Relaxed structures: amorphous Hf76Mg19La5 oxide

A learned potential made each cell by melting and quenching, and DFT then relaxed it at 0 K.

A cell of the glass, with its volume free (Hf27La2Mg7O64), relaxed in r2SCAN+rVV10:
100
Lattice="10.7687 0 0 0 10.7687 0 0 0 10.7687" pbc="T T T"
O 4.11 3.957 0.047
O 2.409 6.14 0.077
Hf 3.987 7.568 0.102
O 6.486 1 0.243
Hf 6.081 4.837 0.189
O 7.655 9.418 0.193
O 0.139 9.527 0.346
O 9.183 3.158 0.457
O 9.415 7.419 0.923
O 2.306 8.503 0.925
O 1.698 3.638 1.128
O 1.72 0.648 1.277
O 4.563 5.96 1.439
O 7.103 6.502 1.44
Hf 9.214 9.707 1.403
O 5.145 8.501 1.499
O 4.142 1.738 1.624
Mg 7.797 1.98 1.556
Hf 10.478 4.19 1.574
Hf 5.042 10.592 1.721
O 6.49 3.646 1.804
Hf 2.725 5.304 2.031
O 9.285 0.712 2.068
O 0.795 5.944 2.382
Hf 1.622 9.784 2.431
Hf 1.957 2.101 2.625
O 8.985 4.991 2.595
Mg 4.862 3.106 2.871
Hf 5.679 6.922 2.868
Hf 9.047 7.024 2.853
O 0.031 8.526 2.877
O 6.452 0.264 3.028
O 8.163 8.84 2.967
O 0.17 2.922 3.051
O 3.561 10.107 3.092
O 3.021 3.754 3.308
O 8.031 2.547 3.612
O 3.072 6.593 3.592
Hf 7.436 4.396 3.698
O 1.089 0.589 3.84
O 5.457 4.995 3.84
Mg 9.724 1.489 3.914
O 7.413 6.547 4.002
Hf 1.195 7.162 4.156
O 5.512 8.366 4.21
O 10.072 6.543 4.508
Mg 6.698 1.513 4.604
O 1.885 8.986 4.632
Hf 7.184 9.64 4.56
O 4.875 2.356 4.676
O 8.381 0.345 5.091
Hf 3.945 9.289 5.075
La 3.81 4.643 5.643
O 8.201 4.582 5.645
O 5.529 10.574 5.56
Hf 0.992 10.649 5.867
O 10.55 1.636 6.027
O 1.338 6.268 6.001
Mg 7.383 6.545 5.969
O 7.61 8.479 6.117
Hf 10.014 5.399 6.165
O 3.054 10.715 6.234
O 2.57 2.611 6.281
O 3.836 7.683 6.387
O 10.545 9.21 6.433
Hf 4.554 1.502 6.519
O 6.753 2.131 6.458
Mg 8.591 1.368 6.843
O 6.026 5.701 7.046
O 9.036 6.643 7.181
O 4.75 3.39 7.29
Hf 1.044 2.431 7.495
O 0 4.226 7.522
Hf 6.687 3.789 7.6
Hf 8.989 8.751 7.576
Hf 2.368 7.108 7.682
O 1.071 0.453 7.855
Mg 5.393 7.315 8.039
O 8.521 2.937 8.131
O 2.684 5.255 8.24
O 8.366 10.664 8.213
O 5.345 0.86 8.435
O 6.872 8.505 8.701
O 3.753 8.045 8.946
O 1.172 8.081 8.905
O 2.94 2.201 9.235
O 9.457 7.88 9.349
Hf 9.544 3.997 9.424
Hf 6.747 10.474 9.354
O 0.592 2.914 9.483
O 6.168 3.358 9.559
O 7.929 5.322 9.824
La 2.009 10.485 9.802
Hf 2.253 4.115 9.895
O 5.666 6.621 9.975
Hf 4.715 1.982 10.219
Hf 7.736 7.364 10.316
O 0.046 5.334 10.469
O 4.285 10.532 10.546
Hf 0.462 7.451 10.655

A cell of the glass, with its volume free (Hf28La2Mg7O66), relaxed in r2SCAN+rVV10:
103
Lattice="10.8506 0 0 0 10.8506 0 0 0 10.8506" pbc="T T T"
O 10.743 9.473 0.025
Hf 3.602 3.829 0.095
O 2.304 8.495 0.129
Mg 7.237 10.639 0.174
O 0.531 1.279 0.37
Hf 7.09 3.263 0.412
Hf 9.901 5.227 0.466
Hf 4.267 7.378 0.476
Hf 4.45 0.366 0.749
O 6.235 1.486 0.777
O 9.19 3.189 0.846
O 5.446 4.295 0.851
O 1.672 3.708 1.039
O 3.281 5.659 0.981
Hf 7.578 7.29 0.96
Mg 9.849 0.168 1.287
O 3.666 2.206 1.256
O 4.817 9.156 1.294
O 2.506 10.821 1.3
O 7.766 5.278 1.368
Hf 0.582 8.016 1.385
O 9.649 7.085 1.517
O 8.031 0.253 2.006
Hf 1.758 1.791 2.068
O 5.641 6.938 2.189
O 7.586 8.518 2.529
O 7.199 3.169 2.605
Hf 2.058 4.999 2.565
O 5.008 0.181 2.711
O 10.616 4.717 2.722
Hf 5.979 5.014 2.742
O 1.698 7.059 2.733
O 10.562 9.443 2.695
O 10.549 1.478 2.812
Hf 9.295 3.039 2.974
Hf 6.741 1.22 3.121
Hf 5.71 8.981 3.168
O 4.059 4.964 3.352
O 2.258 3.142 3.557
Mg 9.112 8.323 3.665
O 1.851 0.531 3.757
O 8.38 1.606 4.316
O 4.1 8.847 4.291
Hf 0.022 10.729 4.252
O 6.961 5.214 4.42
O 4.878 2.41 4.526
O 6.38 10.559 4.533
O 1.798 5.281 4.722
O 10.064 7.088 4.834
La 3.864 0.309 4.894
O 9.745 3.559 4.904
Hf 3.6 3.852 5.041
Hf 10.699 5.277 4.984
La 2.521 7.481 5.056
O 6.796 8.028 5.169
O 9.122 9.594 5.252
O 1.197 9.43 5.427
O 4.349 5.854 5.824
Hf 6.525 6.272 5.997
O 10.686 0.803 6.084
Hf 9.081 2.118 6.218
Hf 7.272 9.863 6.199
O 2.297 3.29 6.615
Mg 9.557 7.851 6.615
O 7.72 3.712 6.816
O 10.593 5.298 6.996
O 5.393 9.414 7.013
O 2.73 0.551 7.076
O 7.596 0.984 7.062
O 4.767 3.678 7.065
O 8.221 6.404 7.157
Hf 1.019 10.357 7.196
O 2.208 6.592 7.403
O 5.034 1.167 7.544
O 10.052 2.824 7.827
Hf 3.951 5.569 7.85
O 8.188 8.965 7.837
Hf 6.409 2.636 7.903
O 5.796 6.237 7.947
Hf 3.422 2.353 8.044
Mg 0.904 4.037 7.964
O 0.026 8.567 8.049
Hf 8.986 4.741 8.224
Hf 4.341 10.298 8.358
O 2.417 9.404 8.6
O 0.187 0.294 8.842
Mg 7.234 7.326 8.858
O 2.705 4.086 9.049
Hf 1.658 7.503 9.139
O 7.715 3.342 9.345
Hf 9.417 9.732 9.3
O 5.004 2.992 9.486
O 3.583 6.823 9.458
O 10.528 4.28 9.646
O 3.177 0.915 9.673
Mg 10.06 2.171 9.854
O 8.617 6.052 9.869
O 5.468 10.368 9.967
O 8.792 0.583 10.145
Hf 1.589 10.592 10.385
O 6.04 7.212 10.467
O 8.099 8.842 10.532
O 0.597 6.588 10.643

A cell of the glass, with its volume free (Hf28La2Mg7O66), relaxed in r2SCAN+rVV10:
103
Lattice="10.8029 0 0 0 10.8029 0 0 0 10.8029" pbc="T T T"
O 5.137 7.117 0.148
O 6.922 5.19 0.176
O 9.837 0.428 0.364
O 4.053 4.695 0.358
O 10.709 7.974 0.696
Hf 2.832 3.183 0.825
O 1.515 4.889 0.857
O 9.863 5.37 0.861
O 7.285 10.364 0.944
O 3.083 10.521 0.903
Hf 1.719 9.025 1.046
O 7.542 7.801 1.196
Mg 3.151 6.195 1.315
O 7.259 2.077 1.556
Hf 6.226 6.264 1.838
O 5.298 9.27 1.814
Hf 10.694 1.329 1.888
Hf 9.332 7.118 1.852
La 5.1 0.924 2.073
O 9.627 3.079 2.271
O 0.847 10.302 2.302
O 1.312 2.683 2.399
O 3.767 2.77 2.517
Hf 0.244 4.521 2.466
O 2.477 7.789 2.484
O 6.077 4.42 2.561
Hf 7.271 9.34 2.75
O 4.415 6.112 2.872
Hf 7.73 3.389 2.976
O 8.243 5.592 2.952
Mg 4.123 8.619 3.212
O 0.036 6.363 3.32
O 8.926 8.368 3.427
O 2.281 4.854 3.482
O 6.288 7.709 3.558
O 10.166 0.763 3.726
Hf 4.479 4.174 3.807
O 5.876 2.558 4.002
O 6.419 10.692 3.986
O 3.203 10.262 4.135
Mg 1.825 3.017 4.335
Hf 2.065 6.731 4.28
Hf 1.163 10.341 4.31
Mg 9.113 6.62 4.591
O 8.36 2.608 4.795
O 0.986 8.355 4.837
O 0.071 3.912 4.899
O 3.827 7.707 5.01
O 1.384 1.37 5.264
Hf 6.786 1.433 5.412
O 3.421 3.293 5.449
Hf 5.786 7.105 5.363
Hf 9.969 1.436 5.635
O 5.084 5.201 5.671
O 7.585 6.284 5.837
O 1.885 5.83 6.146
O 0.013 10.313 6.067
O 8.354 0.349 6.16
La 4.158 9.922 6.288
O 10.093 6.656 6.351
O 6.214 8.595 6.564
Mg 7.067 4.548 6.72
O 6.32 2.808 6.831
Hf 0.06 4.671 6.774
Hf 0.319 8.425 6.779
O 5.96 0.403 7.019
Mg 2.116 1.752 7.005
Hf 3.426 4.669 6.966
O 10.28 2.639 7.227
O 2.281 9.012 7.233
O 1.806 3.589 7.614
O 8.877 4.764 7.609
O 9.266 8.806 7.635
Hf 8.328 6.958 7.802
Hf 7.545 10.102 7.822
O 3.653 1.025 7.963
O 3.897 6.384 8.295
O 6.786 5.648 8.414
O 1.078 0.866 8.511
Hf 5.477 1.981 8.494
O 4.515 3.852 8.488
O 0.849 7.304 8.52
O 8.838 0.408 8.847
Hf 2.788 7.978 8.892
Hf 0.219 2.622 9.133
O 0.162 4.636 9.092
O 7.136 8.446 9.055
O 4.164 9.405 9.447
Mg 10.488 10.372 9.439
O 6.343 0.24 9.518
O 6.997 2.863 9.543
O 9.195 6.519 9.533
Hf 8.402 4.567 9.735
Hf 5.221 5.422 9.686
Hf 2.786 0.429 9.779
O 1.455 9.591 9.892
O 9.383 2.84 10.248
Hf 0.396 6.267 10.261
O 4.109 1.902 10.534
Hf 7.957 1.221 10.567
Hf 5.974 9.062 10.579
O 1.434 1.982 10.712
O 2.277 7.217 10.703

A cell of the glass, with its volume free (Hf28La2Mg7O66), relaxed in r2SCAN+rVV10:
103
Lattice="10.7745 0 0 0 10.7745 0 0 0 10.7745" pbc="T T T"
O 5.025 0.106 0.086
O 9.323 7.906 0.068
Hf 5.678 8.917 0.276
La 1.395 10.665 0.437
O 3.231 3.891 0.497
O 6.022 5.261 0.535
Hf 4.086 5.713 0.471
O 7.984 1.83 0.635
Hf 4.197 2.136 0.598
Hf 8.224 6.278 0.723
O 10.326 2.613 0.845
O 4.122 7.738 0.756
O 10.181 5.663 0.921
Hf 0.32 7.433 1.097
Hf 6.997 3.538 1.264
O 2.122 6.292 1.338
O 10.034 10.517 1.319
Mg 8.646 9.198 1.489
La 1.044 4.064 1.64
O 7.049 7.934 1.696
O 2.751 1.373 1.854
Hf 9.399 1.364 2.189
O 5.393 2.838 2.31
O 1.527 8.849 2.408
O 7.692 5.323 2.465
Hf 3.039 7.576 2.718
O 9.857 7.954 2.652
O 4.54 5.971 2.786
O 8.044 2.846 2.973
O 4.737 8.643 3.074
Hf 6.187 7.099 3.336
O 7.93 0.238 3.354
O 4.89 0.514 3.429
O 0.189 1.902 3.352
O 2.524 3.717 3.403
O 10.49 4.749 3.593
Hf 3.105 1.582 3.818
Mg 4.247 4.44 3.949
Hf 6.453 1.727 3.951
O 1.703 6.851 4.097
Hf 8.569 4.461 4.314
Hf 0.228 8.477 4.314
O 10.275 10.36 4.531
O 6.928 5.858 4.745
O 6.75 8.556 4.709
O 2.854 10.558 4.719
O 4.647 2.64 4.831
Hf 1.184 4.313 4.931
Hf 4.87 9.758 4.85
Hf 8.243 10.018 5.235
Hf 10.724 1.468 5.331
O 7.355 3.011 5.346
O 9.255 8.189 5.289
O 1.869 2.407 5.439
O 6.419 0.358 5.508
O 4.299 7.682 5.455
O 10.185 3.355 5.722
O 3.342 4.875 5.69
O 9.132 5.595 5.878
Mg 2.461 6.864 5.879
Hf 7.794 7.05 6.224
O 1.205 8.564 6.229
O 8.897 0.875 6.342
O 1.012 5.484 6.551
Mg 2.301 10.291 6.565
Hf 3.986 3.23 6.722
O 4.381 9.716 6.877
O 0.736 0.729 7.029
Hf 7.312 2.171 7.24
O 7.552 8.958 7.191
O 3.356 1.327 7.293
O 6.215 6.37 7.437
Hf 4.725 7.735 7.491
O 5.712 3.609 7.619
Hf 10.08 5.154 7.638
O 2.864 7.224 7.814
Mg 9.903 0.288 8.081
O 8.249 3.834 8.11
O 8.791 6.692 8.067
O 2.682 3.666 8.159
O 5.967 0.991 8.262
Hf 1.635 1.977 8.419
Mg 2.268 5.474 8.385
Hf 1.078 8.285 8.426
O 10.064 9.214 8.471
O 2.317 9.953 8.597
Hf 4.275 0.034 8.682
O 0.112 3.539 8.692
O 8.417 1.333 8.821
O 0.547 6.339 8.878
Hf 8.29 8.447 9.035
Hf 6.4 5.016 9.06
O 5.083 8.888 9.151
O 4.404 5.67 9.276
O 0.162 1.163 9.578
Hf 9.396 2.746 9.837
O 2.995 1.409 9.872
O 6.994 7.042 9.931
Mg 6.886 0.884 10.071
O 5.844 2.86 10.391
O 8.172 4.455 10.481
O 1.219 8.501 10.45
O 7.481 9.761 10.474

A cell of the glass, with its volume free (Hf28La2Mg7O66), relaxed in r2SCAN+rVV10:
103
Lattice="10.7669 0 0 0 10.7669 0 0 0 10.7669" pbc="T T T"
O 5.229 9.886 0.219
Hf 3.211 10.309 0.233
Hf 4.337 5.424 0.636
Hf 1.306 6.782 0.585
O 7.605 8.245 0.742
Hf 8.063 5.799 0.822
O 2.401 8.444 0.839
Hf 0.165 0.312 0.872
Hf 8.456 2.387 0.9
Hf 2.405 2.929 0.864
O 9.931 6.681 1.022
O 3.992 1.354 1.176
O 6.491 2.257 1.222
O 1.82 4.924 1.236
O 10.018 9.216 1.261
O 6.179 5.528 1.413
Mg 8.17 10.023 1.51
O 0.666 2.333 1.798
O 1.829 10.55 1.859
O 9.307 0.918 2.042
O 3.782 6.567 2.181
O 3.674 3.752 2.288
O 0.991 7.084 2.592
O 8.72 3.536 2.651
Hf 5.051 2.248 2.828
La 5.916 7.769 2.784
O 8.209 6.245 2.939
Hf 9.761 7.751 2.995
Hf 2.141 8.805 3.07
O 8.125 9.065 3.182
O 4.134 9.239 3.177
Hf 2.44 5.478 3.309
O 6.037 0.54 3.478
Hf 10.464 2.645 3.547
O 0.189 9.284 3.794
O 6.072 3.697 3.91
O 0.859 4.305 3.911
Hf 7.789 4.655 4.169
O 3.779 1.678 4.338
O 9.556 1.05 4.538
O 2.505 7.146 4.467
Hf 7.76 10.629 4.49
O 3.445 4.462 4.759
O 6.098 6.349 4.754
O 1.022 1.76 4.938
O 9.908 6.947 4.874
O 2.301 10.028 4.897
Hf 4.379 10.457 4.868
O 6.258 9.296 5.093
O 9.365 3.837 5.199
Hf 0.274 10.552 5.401
Mg 0.052 5.239 5.523
O 7.408 1.352 5.734
Hf 2.547 2.814 5.679
Hf 5.13 4.824 5.721
O 9.047 9.649 5.75
Mg 2.3 8.202 6.034
Mg 9.141 2.134 6.253
O 6.891 4.044 6.36
Hf 5.976 7.796 6.419
O 4.099 8.868 6.393
O 4.841 0.702 6.587
O 1.595 4.408 6.635
Hf 9.477 7.907 6.668
O 0.582 9.011 6.79
O 4.371 3.267 6.908
O 7.732 6.967 6.858
Hf 6.282 2.016 7.185
O 4.806 6.201 7.152
O 10.293 6.11 7.334
O 10.325 0.895 7.373
O 2.209 1.857 7.493
O 2.16 7.005 7.578
O 8.222 2.245 8.026
Mg 4.598 10.161 7.996
La 8.329 4.793 8.221
Hf 1.169 5.365 8.324
O 5.645 8.479 8.3
O 10.436 3.823 8.432
O 6.63 0.294 8.518
O 8.74 9.03 8.483
Hf 3.847 7.342 8.647
Hf 3.695 2.68 8.748
Mg 1.135 8.924 8.657
Hf 8.705 0.346 8.788
Hf 0.563 2.09 8.777
O 5.768 2.679 9.081
O 3.031 9.205 9.126
O 4.046 0.793 9.366
O 1.89 3.553 9.487
O 0.348 7.284 9.595
O 8.153 6.607 9.736
O 10.62 10.041 9.778
O 2.678 6.082 9.883
Mg 6.312 8.345 10.077
O 9.879 1.678 10.211
O 5.049 6.868 10.227
Hf 9.422 8.225 10.271
Hf 5.828 1.05 10.415
O 1.738 1.151 10.408
O 4.048 3.66 10.509
O 7.807 0.43 10.72
O 8.433 4.108 10.65

A cell of the glass, with its volume free (Hf28La2Mg7O66), relaxed in r2SCAN+rVV10:
103
Lattice="10.8789 0 0 0 10.8789 0 0 0 10.8789" pbc="T T T"
O 9.891 7.226 0.114
O 4.274 8.726 0.143
O 9.577 10.759 0.106
O 1.191 5.473 0.468
Hf 2.514 9.885 0.628
Hf 10.562 1.629 0.725
O 4.674 5.737 0.835
O 6.663 9.478 0.827
La 8.021 4.185 1
Hf 5.718 7.548 1.027
O 1.541 0.713 1.115
O 7.596 6.672 1.05
O 3.065 3.828 1.376
O 8.647 2.004 1.477
Hf 8.093 10.715 1.474
O 4.265 1 1.612
Hf 9.328 7.375 2.053
O 0.579 2.812 2.204
Hf 2.623 1.983 2.271
O 9.995 5.469 2.411
Hf 1.065 4.741 2.45
O 2.926 9.33 2.529
O 10.162 0.443 2.643
O 8.727 9.223 2.631
Mg 5.569 1.76 2.797
O 5.783 3.729 2.818
Hf 4.298 5.112 2.818
O 2.49 6.194 2.785
O 5.391 6.947 2.86
O 0.134 8.073 3.023
O 7.236 0.837 3.077
O 8.264 3.823 3.513
Hf 9.085 1.872 3.704
O 2.646 3.744 3.692
Hf 2.092 7.943 3.664
O 8.353 6.962 3.864
Hf 10.294 9.813 4.042
O 2.509 1.285 4.137
O 0.352 4.585 4.528
Hf 9.26 5.334 4.478
Mg 3.51 10.412 4.509
O 5.526 9.966 4.553
O 1.439 9.686 4.686
O 5.439 1.934 4.79
O 3.81 7.871 4.808
O 8.788 0.01 4.873
Hf 6.411 3.727 4.927
O 4.887 5.271 4.87
La 6.254 7.78 4.881
O 10.671 1.856 5.005
Hf 6.797 0.441 5.213
Hf 1.545 2.816 5.222
O 7.935 2.295 5.415
O 1.575 7.043 5.594
O 7.691 5.02 5.851
O 10.301 8.921 5.909
Hf 3.54 6.441 6.14
O 9.851 6.185 6.286
O 2.566 4.616 6.425
Mg 0.735 5.436 6.54
O 3.296 10.123 6.482
Hf 1.472 8.963 6.641
O 7.545 8.906 6.682
Mg 9.447 1.81 6.755
O 2.491 2.078 6.922
O 10.824 3.465 7.084
O 6.634 0.796 7.196
O 5.705 3.799 7.169
O 5.309 6.914 7.172
Hf 9.231 7.877 7.23
Mg 9.05 4.702 7.395
O 2.877 7.758 7.621
Hf 3.677 3.527 7.808
O 9.206 0.181 7.928
Hf 3.15 0.439 7.997
O 1.252 10.532 7.957
O 8.463 2.989 8.127
O 0.119 8.234 8.257
Hf 7.299 10.151 8.34
Hf 6.282 5.485 8.352
O 8.192 6.218 8.387
O 4.553 1.905 8.59
Hf 6.662 2.327 8.655
O 0.324 5.511 8.652
O 5.355 9.606 8.708
O 4.211 5.258 8.835
Hf 4.344 7.904 9.015
Hf 0.32 3.446 9.085
O 8.684 8.86 9.107
Hf 10.512 10.279 9.216
O 2.322 3.568 9.383
O 0.285 1.434 9.618
O 6.594 4.04 9.822
O 6.062 7.041 9.791
O 6.885 0.743 9.914
O 3.306 10.793 9.922
Hf 0.704 7.043 9.961
O 2.731 7.008 10.075
Mg 8.133 7.276 10.081
Hf 3.093 5.082 10.634
O 0.973 9.09 10.581
Mg 5.232 10.617 10.626
O 10.054 3.517 10.739
